Relaxed structures from a DFT study of interstitial Li at the antiphase boundary on (110) in GaAs (F-43m); after sliding sideways from the ideal structure

They can include metastable forms, forms that only their symmetry keeps from distorting, and reference structures, such as a clean host or a free molecule. Many lattices were held, and may come from another functional. Learned potentials proposed many of the starting structures, and made any amorphous part.

A periodic cell with the fault and a point defect at one site (108 As, 108 Ga and 1 Li atoms, charge +1), relaxed in r2SCAN:
217
Lattice="0 11.3437 0 -12.0318 0 0 0 0 36.1827" pbc="T T T"
Ga -10.026 3.037 0.893
Ga -6.01 2.996 0.941
Ga -2.01 2.996 0.94
As -8.01 4.422 0.939
As -4.01 4.418 0.937
As -0.01 4.422 0.939
Ga -10.026 8.668 0.942
Ga -6.009 8.668 0.943
Ga -2.01 8.668 0.942
As -8.019 10.081 0.927
As -4.009 10.089 0.936
As -0.001 10.081 0.927
Ga -7.984 0.158 2.905
Ga -4.01 0.155 2.931
Ga -0.036 0.157 2.906
As -10.026 1.609 2.937
Ga -8.016 5.83 2.94
Ga -4.009 5.824 2.938
Ga -0.002 5.831 2.939
As -6.003 1.589 2.969
As -2.015 1.588 2.969
As -10.025 7.243 2.956
As -6.012 7.249 2.961
As -2.006 7.249 2.961
Li -10.025 0.15 4.95
Ga -6.009 3.018 4.976
Ga -2.01 3.019 4.976
Ga -10.026 3.071 4.984
As -8.007 4.441 4.952
As -4.009 4.434 4.951
As -0.012 4.442 4.952
Ga -10.024 8.627 4.977
Ga -5.963 8.648 4.978
Ga -2.056 8.648 4.98
As -7.985 10.073 4.95
As -4.009 10.119 4.955
As -0.032 10.073 4.951
As -6.005 1.509 6.949
As -2.014 1.51 6.949
As -10.024 1.553 7.012
As -10.025 7.158 6.963
As -6.011 7.165 6.96
As -2.005 7.166 6.961
Ga -7.992 0.046 7.09
Ga -4.009 0.04 7.07
Ga -0.026 0.048 7.088
Ga -8.015 5.708 7.062
Ga -4.008 5.703 7.06
Ga -0.002 5.709 7.061
Ga -8.002 4.226 8.965
Ga -4.008 4.214 8.96
Ga -0.015 4.226 8.965
Ga -8.02 9.876 8.969
Ga -4.008 9.888 8.962
Ga 0.001 9.879 8.968
As -10.024 2.791 9.116
As -6.011 2.755 9.061
As -2.006 2.755 9.062
As -10.026 8.428 9.059
As -6.011 8.429 9.06
As -2.006 8.43 9.061
Ga -6.013 1.235 11.034
Ga -2.008 1.236 11.036
Ga -10.026 6.91 11.037
Ga -6.012 6.911 11.036
Ga -2.008 6.91 11.037
Ga -10.026 1.222 11.058
As -8.019 5.503 11.058
As -4.01 5.498 11.051
As -0.001 5.503 11.058
As -8.017 11.167 11.055
As -4.01 11.168 11.054
As -0.003 11.168 11.055
As -10.026 2.68 13.035
As -6.015 2.677 13.027
As -2.006 2.677 13.028
As -10.026 8.349 13.03
As -6.014 8.349 13.03
As -2.007 8.349 13.03
Ga -8.018 4.093 13.061
Ga -4.011 4.095 13.058
Ga -0.002 4.092 13.061
Ga -8.019 9.762 13.062
Ga -4.01 9.766 13.062
Ga -0.001 9.762 13.062
Ga -10.026 1.254 15.05
Ga -6.015 1.256 15.044
Ga -2.005 1.256 15.045
Ga -10.027 6.926 15.045
Ga -6.015 6.927 15.045
Ga -2.005 6.927 15.046
As -8.021 5.511 15.053
As -4.01 5.511 15.051
As 0 5.51 15.053
As -8.021 11.183 15.052
As -4.01 11.184 15.053
As 0 11.182 15.053
As -6.016 2.674 17.049
As -2.006 2.674 17.05
As -10.026 8.346 17.049
As -6.016 8.346 17.05
As -10.026 2.674 17.052
Ga -8.021 4.091 17.054
Ga -4.011 4.091 17.053
Ga 0 4.09 17.055
As -2.006 8.346 17.05
Ga -8.021 9.762 17.053
Ga -4.011 9.763 17.053
Ga 0 9.761 17.054
As -8.021 5.51 19.047
As -4.011 5.51 19.047
As 0 5.51 19.048
As -8.021 11.182 19.047
As -4.011 11.182 19.047
As -0.001 11.181 19.048
Ga -10.027 1.253 19.062
Ga -6.016 1.254 19.061
Ga -2.006 1.253 19.061
Ga -10.027 6.925 19.06
Ga -6.016 6.926 19.062
Ga -2.006 6.925 19.061
Ga -8.022 4.09 21.045
Ga -4.012 4.09 21.044
Ga -0.001 4.089 21.046
Ga -8.022 9.761 21.044
Ga -4.012 9.762 21.045
Ga -0.001 9.761 21.046
As -10.027 2.674 21.07
As -6.017 2.674 21.07
As -2.006 2.674 21.07
As -10.027 8.346 21.069
As -6.017 8.346 21.07
As -2.007 8.346 21.07
As -8.022 5.496 23.043
As -4.012 5.495 23.043
As -0.001 5.496 23.045
As -8.022 11.168 23.043
As -4.012 11.168 23.043
As -0.001 11.168 23.044
Ga -10.027 1.233 23.069
Ga -6.017 1.233 23.069
Ga -2.006 1.232 23.068
Ga -10.027 6.905 23.069
Ga -6.017 6.904 23.069
Ga -2.007 6.904 23.069
As -10.028 2.757 25.034
As -6.018 2.757 25.033
As -2.007 2.757 25.033
As -10.028 8.428 25.034
As -6.017 8.429 25.033
As -2.006 8.428 25.033
Ga -8.023 4.211 25.138
Ga -4.012 4.21 25.138
Ga -0.002 4.211 25.14
Ga -8.023 9.882 25.138
Ga -4.011 9.882 25.138
Ga -0.002 9.883 25.139
Ga -8.023 0.043 27.025
Ga -4.012 0.043 27.025
Ga -0.002 0.044 27.027
Ga -8.023 5.715 27.026
Ga -4.012 5.715 27.025
Ga -0.002 5.715 27.027
As -10.028 1.497 27.135
As -6.018 1.497 27.134
As -2.007 1.497 27.134
As -10.028 7.169 27.135
As -6.018 7.169 27.134
As -2.007 7.169 27.135
Ga -10.028 3.022 29.094
Ga -6.018 3.019 29.096
Ga -2.008 3.022 29.095
As -8.022 4.43 29.124
As -4.014 4.43 29.124
As -0.002 4.43 29.125
Ga -10.028 8.693 29.096
Ga -6.018 8.691 29.096
Ga -2.008 8.693 29.095
As -8.023 10.101 29.123
As -4.014 10.101 29.123
As -0.002 10.101 29.124
Ga -8.023 0.163 31.119
Ga -4.012 0.163 31.119
Ga -0.002 0.164 31.119
As -10.028 1.579 31.096
As -6.017 1.579 31.099
As -2.007 1.579 31.097
Ga -8.023 5.836 31.12
Ga -4.012 5.835 31.12
Ga -0.002 5.836 31.12
As -10.028 7.251 31.099
As -6.018 7.251 31.099
As -2.007 7.251 31.098
Ga -10.028 3.003 33.099
Ga -6.017 3.002 33.103
Ga -2.007 3 33.102
As -8.022 4.417 33.122
As -4.011 4.416 33.121
As -0.002 4.417 33.122
Ga -10.028 8.672 33.104
Ga -6.016 8.673 33.104
Ga -2.007 8.671 33.104
As -8.023 10.087 33.12
As -4.011 10.087 33.12
As -0.001 10.088 33.12
Ga -8.015 0.165 35.109
Ga -4.011 0.161 35.112
Ga -0.006 0.165 35.109
As -10.026 1.576 35.113
As -6.013 1.582 35.119
As -2.008 1.581 35.119
Ga -8.018 5.838 35.111
Ga -4.011 5.833 35.113
Ga -0.002 5.838 35.112
As -10.026 7.252 35.12
As -6.014 7.254 35.12
As -2.007 7.253 35.12

A periodic cell with the fault and a point defect at one site (108 As, 108 Ga and 1 Li atoms, charge +1), relaxed in r2SCAN:
217
Lattice="0 11.3437 0 -12.0318 0 0 0 0 36.1827" pbc="T T T"
Ga -10.028 3.002 0.946
Ga -6.012 2.994 0.948
Ga -1.997 3.001 0.946
As -12.029 4.417 0.939
As -8.018 4.41 0.941
As -4.007 4.411 0.942
Ga -10.003 8.646 0.945
Ga -2.023 8.646 0.945
Ga -6.013 8.675 0.944
As -12.028 10.039 0.875
As -8.02 10.089 0.942
As -4.006 10.089 0.942
Ga -12.028 0.083 2.835
Ga -8.012 0.147 2.947
Ga -4.013 0.147 2.946
Ga -12.028 5.822 2.936
Ga -8.012 5.848 2.917
Ga -4.012 5.848 2.918
As -10.025 1.576 2.976
As -6.012 1.576 2.967
As -2 1.576 2.977
As -10.028 7.249 2.977
As -1.997 7.249 2.977
As -6.012 7.265 2.963
As -12.029 10.102 4.942
Li -12.03 1.541 4.996
Ga -6.012 2.994 4.975
Ga -9.919 3.086 4.977
Ga -2.104 3.085 4.978
As -12.028 4.417 4.955
As -7.962 4.481 4.95
As -4.062 4.481 4.951
Ga -10.01 8.688 4.977
Ga -6.012 8.683 4.977
Ga -2.016 8.688 4.977
As -8.013 10.1 4.954
As -4.012 10.1 4.953
As -10.014 1.502 6.949
As -2.01 1.501 6.949
As -10.026 7.172 6.945
As -1.996 7.173 6.946
As -6.011 1.497 6.952
As -6.012 7.184 6.959
Ga -8.008 0.026 7.056
Ga -4.016 0.026 7.057
Ga -12.028 5.709 7.065
Ga -8.013 5.729 7.078
Ga -4.009 5.729 7.079
Ga -12.027 11.321 7.132
Ga -12.027 4.219 8.962
Ga -8.016 4.212 8.955
Ga -4.005 4.212 8.956
Ga -12.027 9.834 9.02
Ga -8.018 9.89 8.963
Ga -4.004 9.889 8.964
As -10.027 2.759 9.059
As -6.011 2.758 9.054
As -1.995 2.759 9.059
As -10.01 8.414 9.061
As -6.011 8.437 9.062
As -2.012 8.414 9.061
Ga -10.019 1.235 11.034
Ga -6.012 1.238 11.029
Ga -2.004 1.234 11.034
Ga -10.018 6.898 11.039
Ga -6.011 6.908 11.03
Ga -2.004 6.898 11.04
As -12.027 5.495 11.056
As -8.014 5.492 11.05
As -4.009 5.492 11.051
As -12.027 11.172 11.065
As -8.016 11.17 11.053
As -4.007 11.17 11.053
As -10.021 2.675 13.027
As -6.011 2.673 13.026
As -2.001 2.676 13.026
As -10.02 8.345 13.027
As -6.011 8.346 13.025
As -2.003 8.346 13.028
Ga -12.027 4.09 13.062
Ga -8.014 4.09 13.059
Ga -4.009 4.091 13.059
Ga -12.027 9.757 13.066
Ga -8.016 9.763 13.059
Ga -4.007 9.763 13.059
Ga -10.024 1.253 15.045
Ga -6.013 1.253 15.043
Ga -2.002 1.253 15.043
Ga -10.023 6.925 15.046
Ga -6.012 6.926 15.043
Ga -2.002 6.925 15.046
As -12.028 5.509 15.053
As -8.018 5.509 15.05
As -4.007 5.509 15.051
As -12.029 11.18 15.054
As -8.018 11.181 15.05
As -4.007 11.181 15.051
As -10.024 2.674 17.048
As -6.014 2.672 17.048
As -2.004 2.672 17.049
As -10.024 8.345 17.049
As -6.014 8.344 17.048
Ga -8.018 4.09 17.052
Ga -4.009 4.089 17.053
Ga 0.001 4.089 17.055
As -2.004 8.343 17.05
Ga -8.018 9.762 17.053
Ga -4.008 9.761 17.053
Ga 0.001 9.76 17.056
As -12.03 5.508 19.049
As -8.02 5.51 19.046
As -4.01 5.508 19.047
As -12.03 11.18 19.049
As -8.02 11.182 19.046
As -4.009 11.18 19.048
Ga -10.026 1.253 19.06
Ga -6.014 1.253 19.061
Ga -2.004 1.252 19.061
Ga -10.026 6.925 19.06
Ga -6.014 6.925 19.061
Ga -2.004 6.923 19.062
Ga -12.03 4.088 21.047
Ga -8.019 4.09 21.044
Ga -4.009 4.088 21.045
Ga -12.03 9.76 21.047
Ga -8.019 9.762 21.044
Ga -4.009 9.76 21.045
As -10.024 2.674 21.07
As -6.015 2.673 21.07
As -2.004 2.672 21.071
As -10.024 8.345 21.07
As -6.015 8.345 21.07
As -2.004 8.344 21.072
As -12.029 5.494 23.047
As -8.019 5.494 23.044
As -4.009 5.494 23.044
As -12.03 11.166 23.046
As -8.02 11.166 23.044
As -4.009 11.165 23.045
Ga -10.024 1.232 23.069
Ga -6.014 1.231 23.069
Ga -2.004 1.231 23.07
Ga -10.024 6.904 23.069
Ga -6.014 6.903 23.069
Ga -2.004 6.902 23.07
As -10.024 2.755 25.035
As -6.013 2.754 25.034
As -2.003 2.755 25.035
As -10.024 8.427 25.035
As -6.014 8.427 25.035
As -2.003 8.426 25.035
Ga -12.029 4.21 25.142
Ga -8.018 4.209 25.139
Ga -4.008 4.208 25.139
Ga -12.029 9.881 25.14
Ga -8.019 9.881 25.14
Ga -4.008 9.88 25.14
Ga -12.028 0.042 27.027
Ga -8.018 0.041 27.028
Ga -4.007 0.041 27.028
Ga -12.028 5.713 27.03
Ga -8.017 5.713 27.027
Ga -4.008 5.712 27.027
As -10.023 1.495 27.137
As -6.012 1.495 27.136
As -2.002 1.495 27.137
As -10.023 7.166 27.137
As -6.012 7.167 27.136
As -2.002 7.166 27.137
Ga -10.021 3.019 29.099
Ga -6.012 3.018 29.097
Ga -2.002 3.018 29.099
As -12.028 4.426 29.128
As -8.016 4.428 29.125
As -4.007 4.428 29.126
Ga -10.021 8.69 29.097
Ga -6.012 8.69 29.098
Ga -2.002 8.69 29.097
As -12.028 10.098 29.123
As -8.017 10.1 29.126
As -4.007 10.099 29.126
Ga -12.028 0.161 31.116
Ga -8.017 0.16 31.123
Ga -4.008 0.16 31.122
As -10.022 1.577 31.102
As -6.012 1.576 31.1
As -2.002 1.576 31.102
Ga -12.028 5.832 31.123
Ga -8.017 5.833 31.122
Ga -4.008 5.833 31.122
As -10.023 7.248 31.1
As -6.012 7.25 31.101
As -2.001 7.248 31.1
Ga -10.021 2.999 33.107
Ga -6.011 2.994 33.107
Ga -2.002 2.998 33.107
As -12.028 4.412 33.124
As -8.015 4.411 33.122
As -4.008 4.411 33.122
Ga -10.019 8.669 33.106
Ga -6.012 8.668 33.11
Ga -2.003 8.669 33.106
As -12.027 10.082 33.114
As -8.016 10.086 33.125
As -4.007 10.085 33.125
Ga -12.027 0.172 35.09
Ga -8.017 0.16 35.118
Ga -4.008 0.16 35.117
As -10.02 1.58 35.126
As -6.012 1.578 35.126
As -2.004 1.579 35.126
Ga -12.029 5.833 35.113
Ga -8.014 5.826 35.115
Ga -4.011 5.826 35.114
As -10.019 7.242 35.118
As -6.013 7.249 35.126
As -2.006 7.243 35.118

A periodic cell with the fault and a point defect at one site (108 As, 108 Ga and 1 Li atoms, charge +1), relaxed in r2SCAN:
217
Lattice="0 11.3437 0 -12.0318 0 0 0 0 36.1827" pbc="T T T"
Ga -10.021 2.998 0.966
Ga -6.01 2.997 0.967
Ga -2 2.997 0.967
As -12.026 4.413 0.954
As -8.015 4.412 0.953
As -4.005 4.412 0.954
Ga -10.021 8.67 0.966
Ga -6.01 8.669 0.967
Ga -2 8.669 0.967
As -12.026 10.085 0.954
As -8.015 10.084 0.953
As -4.005 10.084 0.954
Ga -8.015 0.16 2.949
Ga -4.005 0.16 2.95
Ga -8.015 5.832 2.949
Ga -12.026 0.161 2.95
As -10.02 1.576 2.976
As -6.01 1.575 2.976
As -2 1.576 2.976
Ga -12.025 5.833 2.951
Ga -4.005 5.832 2.95
As -10.02 7.248 2.976
As -6.01 7.247 2.976
As -2 7.247 2.976
As -8.015 4.426 4.949
As -4.005 4.426 4.95
As -12.026 10.098 4.95
As -8.015 10.098 4.949
As -4.005 10.097 4.949
Ga -10.02 3.018 4.973
Ga -6.01 3.017 4.973
Ga -2 3.017 4.973
As -12.026 4.426 4.95
Ga -10.02 8.69 4.973
Ga -6.01 8.689 4.973
Ga -1.999 8.689 4.973
As -10.021 1.494 6.939
As -6.01 1.493 6.939
As -1.999 1.493 6.939
As -10.021 7.166 6.939
As -6.01 7.165 6.939
As -1.999 7.165 6.939
Ga -12.025 0.04 7.043
Ga -8.016 0.04 7.042
Ga -4.005 0.04 7.042
Ga -12.025 5.712 7.044
Ga -8.016 5.712 7.043
Ga -4.005 5.712 7.043
Ga -12.026 4.208 8.931
Ga -8.016 4.207 8.93
Ga -4.006 4.207 8.93
Ga -12.025 9.879 8.929
Ga -8.016 9.879 8.93
Ga -4.005 9.879 8.93
As -10.021 2.753 9.041
As -6.01 2.753 9.04
As -2 2.754 9.039
As -10.021 8.425 9.041
As -6.01 8.425 9.039
As -2 8.426 9.04
Ga -10.02 1.229 11
Ga -6.011 1.231 11
Ga -2 1.23 10.998
As -12.026 5.493 11.03
As -8.015 5.493 11.029
As -4.005 5.494 11.029
Ga -10.02 6.901 11.001
Ga -6.01 6.903 11
Ga -2 6.902 10.999
As -12.026 11.166 11.028
As -8.015 11.164 11.029
As -4.006 11.165 11.029
As -10.021 2.673 13.002
As -6.011 2.672 13.004
As -2.001 2.673 13.002
Ga -12.027 4.088 13.026
Ga -8.016 4.089 13.025
Ga -4.007 4.089 13.024
As -10.021 8.343 13.005
As -6.011 8.344 13.004
As -2.001 8.344 13.004
Ga -12.027 9.757 13.02
Ga -8.016 9.759 13.024
Ga -4.007 9.76 13.023
Ga -10.016 1.252 15.005
Ga -6.011 1.254 15.01
Ga -2.005 1.253 15.005
As -12.028 5.507 15.029
As -8.015 5.508 15.028
As -4.007 5.508 15.027
Ga -10.02 6.921 15.009
Ga -6.011 6.925 15.01
Ga -2.002 6.922 15.008
As -12.027 11.185 15.021
As -8.014 11.179 15.027
As -4.007 11.179 15.027
As -10.02 2.678 17.018
As -6.011 2.671 17.028
As -2.003 2.68 17.018
Ga -12.026 4.093 17.023
Ga -8.01 4.094 17.021
Ga -4.013 4.094 17.021
As -10.011 8.336 17.031
As -6.011 8.341 17.029
As -2.011 8.338 17.03
Ga -12.026 9.725 16.973
Ga -8.011 9.763 17.019
Ga -4.011 9.765 17.019
Ga -9.982 1.257 19.006
Ga -6.011 1.261 19.035
Ga -2.038 1.259 19.005
As -12.027 5.514 19.026
As -8.015 5.512 19.026
As -4.008 5.513 19.025
Ga -10.02 6.928 19.045
Ga -6.012 6.937 19.043
Ga -2.003 6.929 19.043
As -12.027 11.153 18.999
As -8.004 11.17 19.034
As -4.017 11.171 19.034
Li -12.03 1.234 21.044
Ga -12.027 4.143 21.042
Ga -7.969 4.132 21.04
Ga -4.054 4.134 21.039
Ga -12.028 9.71 21.039
Ga -8.013 9.766 21.041
Ga -4.012 9.767 21.041
As -9.988 2.693 21.07
As -6.011 2.659 21.067
As -2.035 2.695 21.069
As -10.009 8.334 21.068
As -6.012 8.343 21.067
As -2.016 8.335 21.067
Ga -9.986 1.234 23.118
Ga -6.013 1.239 23.087
Ga -2.039 1.234 23.117
As -12.028 5.499 23.061
As -8.015 5.495 23.059
As -4.009 5.496 23.059
Ga -10.019 6.905 23.079
Ga -6.013 6.914 23.079
Ga -2.005 6.906 23.078
As -12.028 11.137 23.084
As -8.006 11.154 23.052
As -4.019 11.154 23.053
As -10.015 8.417 25.047
As -6.012 8.422 25.049
As -2.011 8.417 25.047
As -10.022 2.761 25.059
As -6.012 2.751 25.05
As -2.004 2.761 25.058
Ga -12.029 4.214 25.161
Ga -8.011 4.211 25.163
Ga -4.014 4.212 25.163
Ga -12.029 9.848 25.212
Ga -8.014 9.88 25.164
Ga -4.011 9.88 25.164
Ga -8.015 0.037 27.054
Ga -4.008 0.036 27.055
Ga -12.028 0.05 27.065
Ga -12.028 5.71 27.055
Ga -8.016 5.71 27.055
Ga -4.008 5.71 27.056
As -10.019 1.494 27.157
As -6.012 1.493 27.154
As -2.005 1.494 27.156
As -10.023 7.163 27.154
As -6.012 7.165 27.153
As -2.002 7.163 27.154
Ga -10.022 3.017 29.129
Ga -6.013 3.015 29.125
Ga -2.002 3.017 29.129
As -12.028 4.425 29.145
As -8.017 4.425 29.145
As -4.007 4.424 29.145
Ga -10.022 8.688 29.126
Ga -6.013 8.687 29.124
Ga -2.003 8.687 29.126
As -12.028 10.096 29.147
As -8.017 10.097 29.144
As -4.007 10.096 29.145
Ga -8.016 0.158 31.15
Ga -4.008 0.157 31.149
As -10.022 1.574 31.12
As -6.012 1.574 31.118
As -2.002 1.573 31.119
Ga -8.016 5.831 31.15
Ga -4.008 5.83 31.149
As -10.022 7.246 31.118
As -6.012 7.247 31.118
As -2.002 7.245 31.118
Ga -12.028 0.16 31.152
Ga -12.027 5.831 31.15
Ga -10.022 2.996 33.134
Ga -6.011 2.996 33.133
Ga -2.001 2.996 33.134
As -12.027 4.411 33.142
As -8.017 4.411 33.141
As -4.006 4.411 33.142
Ga -10.022 8.667 33.134
Ga -6.011 8.668 33.134
Ga -2.001 8.667 33.133
As -12.028 10.083 33.142
As -8.017 10.083 33.142
As -4.006 10.083 33.142
Ga -12.027 0.161 35.142
Ga -8.015 0.16 35.141
Ga -4.005 0.16 35.142
As -10.021 1.576 35.14
As -6.01 1.577 35.139
As -2 1.577 35.139
Ga -12.026 5.832 35.142
Ga -8.015 5.832 35.141
Ga -4.005 5.832 35.142
As -10.021 7.248 35.14
As -6.01 7.249 35.139
As -2 7.248 35.139

A periodic cell with the fault and a point defect at one site (108 As, 108 Ga and 1 Li atoms, charge +1), relaxed in r2SCAN:
217
Lattice="0 11.3437 0 -12.0318 0 0 0 0 36.1827" pbc="T T T"
Ga -10.026 2.998 0.947
Ga -6.015 2.997 0.948
Ga -2.005 2.997 0.947
As -8.02 4.412 0.94
As -4.01 4.413 0.939
As 0 4.413 0.94
Ga -10.026 8.67 0.943
Ga -6.016 8.669 0.947
Ga -2.004 8.67 0.947
As -8.02 10.085 0.938
As -4.01 10.084 0.939
As 0.001 10.085 0.938
Ga -8.02 0.16 2.93
Ga -4.01 0.159 2.932
Ga 0 0.162 2.929
Ga -8.02 5.831 2.933
Ga -4.01 5.833 2.93
Ga 0 5.833 2.931
As -10.026 1.576 2.962
As -6.015 1.576 2.963
As -2.006 1.576 2.963
As -10.026 7.247 2.957
As -6.015 7.248 2.963
As -2.005 7.249 2.963
As -8.021 4.425 4.939
As -4.01 4.429 4.935
As 0 4.426 4.937
Ga -10.028 8.692 4.943
As -8.02 10.098 4.935
As -4.01 10.099 4.938
As -0.001 10.1 4.934
Ga -10.027 3.017 4.956
Ga -6.013 3.018 4.955
Ga -2.007 3.02 4.954
Ga -6.015 8.688 4.957
Ga -2.006 8.689 4.956
As -10.027 1.492 6.926
As -6.012 1.499 6.928
As -2.01 1.5 6.927
As -10.027 7.16 6.907
As -6.015 7.165 6.929
As -2.006 7.165 6.928
Ga -8.015 0.047 7.021
Ga -4.011 0.036 7.031
Ga -0.007 0.048 7.021
Ga -8.016 5.711 7.029
Ga -4.01 5.708 7.03
Ga -0.005 5.711 7.028
Ga -12.027 4.204 8.918
Ga -8.026 4.205 8.919
Ga -4.011 4.208 8.922
Ga -7.994 9.903 8.919
Ga -4.011 9.872 8.92
Ga -0.03 9.902 8.918
As -10.026 2.748 9.03
As -6.016 2.752 9.035
As -2.005 2.753 9.035
As -6.016 8.417 9.035
As -2.007 8.416 9.035
As -10.027 8.475 8.971
Ga -10.026 6.982 10.89
Ga -10.026 1.236 10.992
Ga -6.012 1.214 10.98
Ga -2.008 1.215 10.98
As -12.026 5.491 11.035
As -8.027 5.491 11.036
As -4.011 5.491 11.026
Ga -6.012 6.912 11.009
Ga -2.01 6.913 11.011
As -4.01 11.149 11.023
As -12.026 11.161 11.035
As -8.026 11.16 11.035
As -5.959 2.621 13.012
As -2.062 2.622 13.012
As -10.027 2.677 13.011
Ga -7.919 4.016 13.04
Ga -0.103 4.018 13.039
Ga -4.011 4.117 13.04
Li -10.027 5.52 13.032
As -10.026 8.336 13.012
As -6.012 8.344 13.012
As -2.009 8.346 13.012
Ga -8.011 9.76 13.04
Ga -4.011 9.768 13.039
Ga -0.009 9.762 13.04
Ga -10.026 1.259 15.043
As -12.028 5.507 15.038
As -8.025 5.506 15.038
As -4.01 5.51 15.048
Ga -6.011 6.936 15.029
Ga -2.009 6.938 15.03
As -12.026 11.178 15.039
As -8.025 11.178 15.038
As -4.01 11.165 15.05
Ga -6.011 1.237 15.057
Ga -2.009 1.238 15.057
Ga -10.026 7.005 15.145
As -6.016 2.673 17.047
As -2.005 2.673 17.047
As -6.018 8.337 17.047
As -2.002 8.338 17.048
As -10.027 2.667 17.051
Ga -12.027 4.084 17.055
Ga -8.026 4.084 17.055
Ga -4.011 4.091 17.052
As -10.026 8.388 17.115
Ga -8 9.783 17.057
Ga -4.01 9.753 17.055
Ga -0.02 9.783 17.057
As -8.018 5.504 19.047
As -4.01 5.507 19.047
As -0.002 5.503 19.048
As -4.01 11.178 19.045
Ga -10.027 1.251 19.071
Ga -6.012 1.257 19.07
Ga -2.009 1.257 19.068
Ga -10.026 6.909 19.095
Ga -6.015 6.924 19.067
Ga -2.005 6.923 19.066
As -8.017 11.186 19.055
As -0.004 11.185 19.056
As -10.026 2.67 21.076
As -6.013 2.672 21.077
As -2.009 2.671 21.076
Ga -8.02 4.085 21.053
Ga -4.011 4.091 21.053
Ga -0.001 4.083 21.053
As -10.026 8.344 21.085
As -6.015 8.342 21.074
As -2.007 8.341 21.073
Ga -8.018 9.759 21.054
Ga -4.011 9.76 21.05
Ga -0.003 9.757 21.054
As -8.021 5.49 23.048
As -0.001 5.49 23.049
As -8.021 11.162 23.05
As -4.011 11.161 23.048
Ga -10.026 1.227 23.08
Ga -6.016 1.228 23.079
Ga -2.007 1.227 23.079
As -4.011 5.491 23.05
Ga -10.027 6.898 23.085
Ga -6.016 6.9 23.079
Ga -2.007 6.9 23.079
As -0.001 11.162 23.05
As -6.016 2.75 25.04
As -10.028 2.751 25.039
As -2.005 2.75 25.039
As -10.028 8.422 25.042
As -6.016 8.422 25.039
As -2.005 8.422 25.039
Ga -8.022 4.204 25.148
Ga -4.011 4.203 25.149
Ga -0.001 4.206 25.15
Ga -8.022 9.876 25.149
Ga -4.01 9.875 25.148
Ga -0.001 9.878 25.151
Ga -8.022 0.036 27.036
Ga -4.011 0.036 27.036
Ga -0.001 0.037 27.039
Ga -8.022 5.708 27.036
Ga -4.011 5.708 27.036
Ga -0.001 5.709 27.039
As -10.027 1.49 27.141
As -6.017 1.49 27.141
As -2.006 1.49 27.141
As -10.027 7.162 27.143
As -6.017 7.162 27.14
As -2.006 7.162 27.141
Ga -10.026 3.014 29.107
Ga -6.017 3.014 29.107
Ga -2.006 3.014 29.107
As -8.022 4.423 29.131
As -4.012 4.423 29.13
As 0 4.423 29.132
Ga -10.027 8.686 29.108
Ga -6.017 8.686 29.107
Ga -2.006 8.686 29.107
As -8.022 10.095 29.131
As -4.012 10.095 29.13
As 0 10.095 29.132
Ga -8.021 0.158 31.131
Ga -4.011 0.157 31.13
Ga 0 0.158 31.131
As -10.027 1.573 31.105
As -6.016 1.573 31.105
As -2.006 1.573 31.104
Ga -8.021 5.83 31.131
Ga -4.011 5.829 31.13
Ga 0 5.829 31.131
As -10.026 7.245 31.105
As -6.016 7.245 31.105
As -2.005 7.245 31.104
Ga -10.027 2.995 33.114
Ga -6.016 2.996 33.114
Ga -2.006 2.995 33.114
As -8.021 4.411 33.128
As -4.011 4.411 33.127
As 0 4.41 33.128
Ga -10.026 8.667 33.113
Ga -6.016 8.668 33.114
Ga -2.005 8.666 33.114
As -8.021 10.083 33.127
As -4.01 10.083 33.127
As 0 10.082 33.127
Ga -8.02 0.161 35.121
Ga -4.011 0.16 35.122
Ga 0 0.161 35.12
As -10.026 1.577 35.125
As -6.015 1.577 35.125
As -2.006 1.577 35.125
Ga -8.02 5.832 35.122
Ga -4.011 5.832 35.121
Ga 0 5.832 35.121
As -10.026 7.248 35.123
As -6.016 7.249 35.125
As -2.006 7.248 35.125
